Relaxed structures from a DFT study of one Mn atom on free-standing graphene with a single C vacancy whose 3 rim atoms are replaced by N

They can include metastable forms and reference structures, such as a clean host or a free molecule. Learned potentials proposed many of the starting structures, and made any amorphous part.

A slab (C68MnN3, net moment 4 μB), relaxed in r2SCAN+rVV10:
72
Lattice="14.7285 0 0 -7.3642 12.7552 0 0 0 14" pbc="T T F"
C 7.363 0.002 6.13
C -2.458 5.67 6.124
C -0.001 5.677 6.113
C 2.455 5.67 6.124
C -1.231 6.379 6.095
C 1.228 6.38 6.095
C 3.682 6.377 6.133
C 11.043 6.377 6.132
C -3.683 7.793 6.125
C -1.229 7.795 6.074
C 1.227 7.795 6.075
C 3.681 7.793 6.128
C -2.456 8.501 6.096
C -0.001 8.504 6.066
C 2.453 8.501 6.098
C -2.449 9.917 6.114
C -0.001 9.921 6.074
C 2.447 9.917 6.117
C -1.227 10.63 6.095
C 1.224 10.63 6.097
C -1.227 12.048 6.122
C 1.224 12.048 6.124
C 4.912 0.001 6.175
C 9.814 0.001 6.178
C 4.898 1.416 6.21
C 7.363 1.418 6.161
C 9.829 1.416 6.213
C 6.129 2.126 6.182
C 8.596 2.126 6.183
C 3.674 3.535 6.211
C 6.135 3.543 6.189
C 8.592 3.542 6.19
C 11.052 3.534 6.212
C -1.228 3.56 6.223
C 1.226 3.561 6.223
C 4.905 4.247 6.183
C 9.821 4.246 6.184
C -0.001 4.266 6.184
C 2.456 4.255 6.175
C 7.363 4.252 6.187
C 12.27 4.255 6.176
C 4.909 5.669 6.164
C 7.363 5.67 6.192
C 9.817 5.668 6.164
C 6.138 6.383 6.187
C 8.587 6.383 6.187
C 6.14 7.805 6.217
C 8.586 7.805 6.216
C 4.907 8.5 6.182
C 9.819 8.5 6.18
C -4.896 9.912 6.227
C 4.893 9.912 6.23
C -3.671 10.623 6.186
C 3.668 10.622 6.19
C -3.668 12.038 6.224
C 3.666 12.038 6.228
C 3.653 2.11 6.27
C 11.072 2.11 6.273
C 7.363 8.535 6.277
C 2.419 1.397 6.385
C 12.308 1.397 6.388
C -1.193 2.156 6.39
C 1.19 2.156 6.388
C 7.363 9.961 6.392
C -6.095 10.646 6.394
C 6.092 10.646 6.396
C -4.903 12.71 6.39
C 4.9 12.71 6.393
N -0.001 1.54 6.568
N -6.032 11.986 6.572
N 6.029 11.985 6.573
Mn -0.001 0.003 7.934
